Relaxed structures: MgAl2S4 on HfS2

In the stack, the two sheets are strained by up to about 3% to share a cell.

The stack (Al14Hf7Mg7S42), relaxed in r2SCAN+rVV10:
70
Lattice="9.6659 0 0 -4.8329 8.3709 0 0 0 29.2438" pbc="T T F"
S 4.142 0.796 7.014
S 0.692 1.991 7.014
S 6.905 3.188 7.014
S 3.453 4.386 7.014
S -0.001 5.581 7.015
S -3.453 6.776 7.014
S 2.761 7.974 7.013
Hf 0 0 8.439
Hf 6.214 1.196 8.442
Hf 2.763 2.39 8.44
Hf -0.691 3.586 8.438
Hf 5.522 4.783 8.44
Hf 2.071 5.981 8.438
Hf -1.382 7.175 8.439
S 2.072 0.396 9.87
S 8.289 1.593 9.867
S 4.835 2.792 9.872
S 1.384 3.989 9.852
S -2.072 5.176 9.861
S 4.139 6.383 9.867
S 0.684 7.574 9.862
S 0.309 0.171 13.242
S 3.762 1.363 13.239
S 7.212 2.565 13.242
S 4.452 4.951 13.244
S 0.997 3.755 13.261
S -1.761 6.155 13.251
S 1.696 7.344 13.25
Al 5.833 0.969 14.205
Al -0.384 2.16 14.209
Al 3.075 3.356 14.208
Al 6.522 4.554 14.211
Al 0.309 5.753 14.213
Al 3.765 6.947 14.21
Al -2.452 8.144 14.208
S 5.836 0.968 16.357
S -0.381 2.164 16.359
S 3.075 3.358 16.358
S 6.524 4.555 16.362
S 0.312 5.755 16.362
S 3.76 6.941 16.361
S -2.454 8.142 16.359
Mg 0.295 0.168 17.732
Mg 3.764 1.353 17.733
Mg 1.011 3.764 17.733
Mg -1.759 6.155 17.748
Mg 1.688 7.36 17.75
Mg 7.219 2.557 17.752
Mg 4.451 4.95 17.754
S 7.905 0.57 19.136
S 1.69 1.763 19.13
S 5.144 2.957 19.134
S -1.067 4.155 19.133
S 2.38 5.354 19.134
S 5.832 6.549 19.134
S -0.38 7.746 19.135
Al 7.905 0.569 21.288
Al 1.691 1.765 21.282
Al 5.143 2.96 21.286
Al -1.07 4.158 21.285
Al 2.38 5.351 21.286
Al 5.834 6.548 21.285
Al -0.381 7.743 21.287
S 0.311 0.17 22.253
S 3.762 1.365 22.253
S 7.214 2.564 22.253
S 1.001 3.757 22.254
S 4.452 4.953 22.253
S -1.762 6.15 22.255
S 1.69 7.344 22.253
